Relaxed crystal structures

Fe2Pd4GaSb (R-3m), relaxed in r2SCAN:
{"group": "R-3m", "cell": {"a": 4.385, "c": 21.854}, "sites": [["Fe", "6c", 0, 0, 0.2516], ["Pd", "6c", 0, 0, 0.1183], ["Pd", "6c", 0, 0, 0.3698], ["Ga", "3a", 0, 0, 0], ["Sb", "3b", 0, 0, 0.5]]}

Fe2CoPd (R-3m), relaxed in r2SCAN:
{"group": "R-3m", "cell": {"a": 4.162, "c": 20.387}, "sites": [["Fe", "6c", 0, 0, 0.2399], ["Co", "6c", 0, 0, 0.124], ["Pd", "6c", 0, 0, 0.3727], ["Fe", "3a", 0, 0, 0], ["Fe", "3b", 0, 0, 0.5]]}

LiFe2Pd4Cu (R-3m), relaxed in r2SCAN:
{"group": "R-3m", "cell": {"a": 4.239, "c": 20.757}, "sites": [["Fe", "6c", 0, 0, 0.2486], ["Pd", "6c", 0, 0, 0.1235], ["Pd", "6c", 0, 0, 0.3738], ["Li", "3a", 0, 0, 0], ["Cu", "3b", 0, 0, 0.5]]}

LiCo2Pd4Cu (R-3m), relaxed in r2SCAN:
{"group": "R-3m", "cell": {"a": 4.231, "c": 20.654}, "sites": [["Co", "6c", 0, 0, 0.2492], ["Pd", "6c", 0, 0, 0.124], ["Pd", "6c", 0, 0, 0.3742], ["Li", "3a", 0, 0, 0], ["Cu", "3b", 0, 0, 0.5]]}

Co4Pd3Pt (R-3m), relaxed in r2SCAN:
{"group": "R-3m", "cell": {"a": 2.663, "c": 51.476}, "sites": [["Co", "6c", 0, 0, 0.1251], ["Co", "6c", 0, 0, 0.3753], ["Pd", "6c", 0, 0, 0.25], ["Pt", "3a", 0, 0, 0], ["Pd", "3b", 0, 0, 0.5]]}

Fe4RhPd3 (C2/m), relaxed in r2SCAN:
{"group": "C2/m", "cell": {"a": 8.2, "b": 3.91, "c": 7.748, "beta": 118.39}, "sites": [["Fe", "4i", 0.2487, 0, 0.3651], ["Fe", "4i", 0.2504, 0, 0.8827], ["Rh", "2a", 0, 0, 0], ["Pd", "2c", 0, 0, 0.5], ["Pd", "4i", 0.4917, 0, 0.7429]]}

Fe5CoPd2 (R-3m), relaxed in r2SCAN:
{"group": "R-3m", "cell": {"a": 4.179, "c": 20.45}, "sites": [["Fe", "6c", 0, 0, 0.1251], ["Fe", "6c", 0, 0, 0.3753], ["Pd", "6c", 0, 0, 0.2511], ["Co", "3a", 0, 0, 0], ["Fe", "3b", 0, 0, 0.5]]}

Mn2Rh2Pd2InSn (R-3m), relaxed in r2SCAN:
{"group": "R-3m", "cell": {"a": 4.458, "c": 21.949}, "sites": [["Mn", "6c", 0, 0, 0.2514], ["Pd", "6c", 0, 0, 0.1234], ["Rh", "6c", 0, 0, 0.3741], ["Sn", "3a", 0, 0, 0], ["In", "3b", 0, 0, 0.5]]}

Fe3Co3Pd2 (R-3m), relaxed in r2SCAN:
{"group": "R-3m", "cell": {"a": 4.141, "c": 20.39}, "sites": [["Fe", "6c", 0, 0, 0.1237], ["Pd", "6c", 0, 0, 0.2489], ["Co", "6c", 0, 0, 0.3735], ["Co", "3a", 0, 0, 0], ["Fe", "3b", 0, 0, 0.5]]}
